Relaxed structures: R-3m Ti5Al2C3(0001) on P-62m TaN(10-11)

11 cells of Ti5Al2C3(0001) on 3 of TaN(10-11), with [10-10] along [1-210]; the film is strained by −2.1% and −4.6% in the plane and +1.8% along its normal. The learned potential PET-MAD placed the film on the substrate, for up to three pairs of terminations. DFT then relaxed up to 6 Å on each side of the interface, with the rest of the substrate held and the rest of the film rigid, and the same atoms of each slab alone.

The interface (22 Al, 33 C, 45 N, 45 Ta and 55 Ti atoms), relaxed in r2SCAN+rVV10:
200
Lattice="5.1927 0 0 -2.5964 16.0612 0 0 0 40.32" pbc="T T F"
N 0.972 4.712 6.519
N -1.625 10.066 6.519
N 0.972 15.419 6.519
Ta 0.039 3.071 7.118
Ta 2.635 8.425 7.118
Ta 0.039 13.779 7.118
N 0.6 1.016 7.305
N 3.196 6.369 7.305
N 0.6 11.723 7.305
Ta 2.591 0.841 7.399
Ta -0.005 6.194 7.399
Ta 2.591 11.548 7.399
Ta 2.62 4.362 7.774
Ta 0.024 9.716 7.774
Ta 2.62 15.07 7.774
N 3.585 2.397 8.319
N 0.989 7.751 8.319
N -1.608 13.105 8.319
N 1.011 3.247 8.892
N 3.607 8.601 8.892
N 1.011 13.955 8.892
Ta -0.003 1.418 9.422
Ta 2.594 6.772 9.422
Ta -0.003 12.125 9.422
N 3.156 4.728 9.821
Ta -0.011 4.753 9.814
N 0.559 10.082 9.821
Ta 2.585 10.106 9.814
N -2.037 15.435 9.821
Ta -0.011 15.46 9.814
Ta 2.6 2.679 10.22
Ta 0.004 8.033 10.22
Ta 2.6 13.387 10.22
N 3.611 0.853 10.781
N 1.015 6.207 10.781
N -1.582 11.56 10.781
N 1.013 1.682 11.314
N 3.61 7.036 11.314
N 1.013 12.39 11.314
Ta 2.596 5.2 11.864
Ta 0 10.553 11.864
Ta 2.596 15.907 11.864
Ta 0 3.152 12.271
N 3.153 3.152 12.271
N 0.557 8.506 12.271
Ta 2.596 8.506 12.271
N -2.039 13.86 12.271
Ta 0 13.86 12.271
Ta 2.588 1.101 12.681
Ta -0.014 6.466 12.67
Ta 2.598 11.812 12.683
N 1.006 4.64 13.206
N -1.57 9.983 13.222
N 1.019 15.342 13.229
N 3.587 5.456 13.739
N 1.009 0.103 13.763
N 1.032 10.794 13.754
Ta 2.554 3.609 14.29
Ta 0.002 8.966 14.313
Ta 2.608 14.334 14.315
Ta -0.031 1.583 14.715
N 3.124 1.57 14.727
N 0.535 6.923 14.71
Ta 2.574 6.934 14.709
Ta 0.032 12.294 14.684
N 3.189 12.276 14.707
Ta -0.037 4.891 15.087
Ta 2.632 10.223 15.136
Ta 0.003 15.597 15.137
N 0.994 3.075 15.628
N 1.066 13.773 15.627
N 3.632 8.39 15.661
N 3.51 3.885 16.112
N 1.016 9.204 16.162
N -1.59 14.634 16.188
Ta 2.536 2.021 16.808
Ta -0.03 7.329 16.807
Ta 2.692 12.711 16.766
Ta 2.477 5.329 17.105
N 0.456 5.363 17.128
N 3.167 0.002 17.224
Ta 5.164 0.08 17.201
Ta 0.073 10.706 17.15
N 3.248 10.676 17.172
Ta -0.164 3.337 17.398
Ta 2.553 8.595 17.488
Ta 0.018 13.963 17.455
N 1.079 12.254 17.872
N 0.839 1.727 18.265
N 3.39 6.713 18.264
Ti 1.496 3.409 19.714
Ti 4.048 4.997 19.707
Ti 1.52 6.465 19.718
Ti -1.359 10.74 19.683
Ti 1.437 0.541 19.784
Ti 4.167 2.03 19.752
Ti -1.188 7.875 19.809
Ti 1.298 9.317 19.833
Ti 1.272 12.259 19.77
Ti 1.367 15.149 19.772
Ti -1.269 13.72 19.859
C 2.34 4.949 20.831
C 4.908 0.554 20.906
C 2.354 2.01 20.864
C -0.245 3.483 20.888
C -0.264 6.407 20.861
C 2.272 7.864 20.931
C -0.387 9.364 20.926
C 2.207 10.78 20.883
C -0.42 12.224 20.887
C 2.211 13.716 20.914
C -0.322 15.146 20.945
Ti 3.17 0.567 22.191
Ti 0.588 2.027 22.193
Ti 3.191 3.487 22.16
Ti 0.588 4.937 22.153
Ti 3.166 6.396 22.19
Ti 0.544 7.857 22.202
Ti 3.112 9.324 22.209
Ti 0.498 10.788 22.198
Ti 3.098 12.237 22.196
Ti 0.513 13.699 22.217
Ti -2.056 15.166 22.213
C 1.422 0.566 23.502
C 4.027 2.026 23.5
C 1.432 3.484 23.49
C 4.025 4.94 23.491
C 1.423 6.398 23.498
C -1.186 7.859 23.5
C 1.4 9.324 23.512
C -1.2 10.783 23.508
C 1.397 12.239 23.508
C -1.197 13.7 23.515
C 1.408 15.162 23.509
Ti 4.886 0.562 24.616
Ti 2.289 2.022 24.616
Ti -0.307 3.482 24.616
Ti 2.289 4.942 24.616
Ti -0.307 6.402 24.616
Ti 2.289 7.862 24.616
Ti -0.307 9.323 24.616
Ti 2.289 10.783 24.616
Ti -0.307 12.243 24.616
Ti 2.289 13.703 24.616
Ti -0.307 15.163 24.616
Al 3.159 0.565 26.922
Al 0.563 2.025 26.922
Al 3.159 3.485 26.922
Al 0.563 4.945 26.922
Al 3.159 6.405 26.922
Al 0.563 7.865 26.922
Al 3.159 9.325 26.922
Al 0.563 10.785 26.922
Al 3.159 12.245 26.922
Al 0.563 13.706 26.922
Al -2.034 15.166 26.922
Ti 4.881 0.56 29.195
Ti 2.284 2.02 29.195
Ti -0.312 3.48 29.195
Ti 2.284 4.94 29.195
Ti -0.312 6.4 29.195
Ti 2.284 7.86 29.195
Ti -0.312 9.32 29.195
Ti 2.284 10.781 29.195
Ti -0.312 12.241 29.195
Ti 2.284 13.701 29.195
Ti -0.312 15.161 29.195
C 1.415 0.558 30.366
C 4.011 2.018 30.366
C 1.415 3.478 30.366
C 4.011 4.938 30.366
C 1.415 6.398 30.366
C -1.182 7.858 30.366
C 1.415 9.319 30.366
C -1.182 10.779 30.366
C 1.415 12.239 30.366
C -1.182 13.699 30.366
C 1.415 15.159 30.366
Ti 3.141 0.559 31.55
Ti 0.545 2.019 31.55
Ti 3.141 3.479 31.55
Ti 0.545 4.939 31.55
Ti 3.141 6.399 31.55
Ti 0.545 7.859 31.55
Ti 3.141 9.319 31.55
Ti 0.545 10.78 31.55
Ti 3.141 12.24 31.55
Ti 0.545 13.7 31.55
Ti -2.052 15.16 31.55
Al 4.851 0.557 33.811
Al 2.255 2.017 33.811
Al -0.342 3.477 33.811
Al 2.255 4.937 33.811
Al -0.342 6.397 33.811
Al 2.255 7.858 33.811
Al -0.342 9.318 33.811
Al 2.255 10.778 33.811
Al -0.342 12.238 33.811
Al 2.255 13.698 33.811
Al -0.342 15.158 33.811

The strained slab of R-3m Ti5Al2C3(0001) alone (22 Al, 33 C and 55 Ti atoms), relaxed in r2SCAN+rVV10:
110
Lattice="5.1927 0 0 -2.5964 16.0612 0 0 0 28" pbc="T T F"
Ti 1.378 0.55 7.018
Ti 3.975 2.01 7.018
Ti 1.378 3.47 7.018
Ti 3.975 4.931 7.018
Ti 1.378 6.391 7.018
Ti -1.218 7.851 7.018
Ti 1.378 9.311 7.018
Ti -1.218 10.771 7.018
Ti 1.378 12.231 7.018
Ti -1.218 13.691 7.018
Ti 1.378 15.151 7.018
C 4.85 0.55 8.101
C 2.253 2.011 8.101
C -0.343 3.471 8.101
C 2.253 4.931 8.101
C -0.343 6.391 8.101
C 2.253 7.851 8.101
C -0.343 9.311 8.101
C 2.253 10.771 8.101
C -0.343 12.232 8.101
C 2.253 13.691 8.101
C -0.343 15.152 8.101
Ti 3.12 0.55 9.428
Ti 0.523 2.011 9.428
Ti 3.12 3.471 9.428
Ti 0.523 4.931 9.428
Ti 3.12 6.391 9.428
Ti 0.523 7.851 9.428
Ti 3.12 9.311 9.428
Ti 0.523 10.771 9.428
Ti 3.12 12.231 9.428
Ti 0.523 13.691 9.428
Ti -2.073 15.152 9.428
C 1.39 0.55 10.729
C 3.987 2.01 10.729
C 1.39 3.471 10.729
C 3.987 4.931 10.729
C 1.39 6.391 10.729
C -1.206 7.851 10.729
C 1.39 9.311 10.729
C -1.206 10.771 10.729
C 1.39 12.231 10.729
C -1.206 13.691 10.729
C 1.39 15.152 10.729
Ti 4.862 0.551 11.839
Ti 2.266 2.011 11.839
Ti -0.33 3.471 11.839
Ti 2.266 4.931 11.839
Ti -0.33 6.391 11.839
Ti 2.266 7.851 11.839
Ti -0.33 9.312 11.839
Ti 2.266 10.772 11.839
Ti -0.33 12.232 11.839
Ti 2.266 13.692 11.839
Ti -0.33 15.152 11.839
Al 3.136 0.553 14.145
Al 0.539 2.014 14.145
Al 3.136 3.474 14.145
Al 0.539 4.934 14.145
Al 3.136 6.394 14.145
Al 0.539 7.854 14.145
Al 3.136 9.314 14.145
Al 0.539 10.774 14.145
Al 3.136 12.234 14.145
Al 0.539 13.694 14.145
Al -2.057 15.155 14.145
Ti 4.857 0.549 16.417
Ti 2.261 2.009 16.417
Ti -0.335 3.469 16.417
Ti 2.261 4.929 16.417
Ti -0.335 6.389 16.417
Ti 2.261 7.849 16.417
Ti -0.335 9.309 16.417
Ti 2.261 10.77 16.417
Ti -0.335 12.23 16.417
Ti 2.261 13.69 16.417
Ti -0.335 15.15 16.417
C 1.391 0.547 17.589
C 3.988 2.007 17.589
C 1.391 3.467 17.589
C 3.988 4.927 17.589
C 1.391 6.387 17.589
C -1.205 7.847 17.589
C 1.391 9.307 17.589
C -1.205 10.768 17.589
C 1.391 12.228 17.589
C -1.205 13.688 17.589
C 1.391 15.148 17.589
Ti 3.118 0.548 18.772
Ti 0.522 2.008 18.772
Ti 3.118 3.468 18.772
Ti 0.522 4.928 18.772
Ti 3.118 6.388 18.772
Ti 0.522 7.848 18.772
Ti 3.118 9.309 18.772
Ti 0.522 10.769 18.772
Ti 3.118 12.229 18.772
Ti 0.522 13.689 18.772
Ti -2.075 15.149 18.772
Al 4.828 0.546 21.034
Al 2.231 2.006 21.034
Al -0.365 3.466 21.034
Al 2.231 4.926 21.034
Al -0.365 6.386 21.034
Al 2.231 7.847 21.034
Al -0.365 9.307 21.034
Al 2.231 10.767 21.034
Al -0.365 12.227 21.034
Al 2.231 13.687 21.034
Al -0.365 15.147 21.034
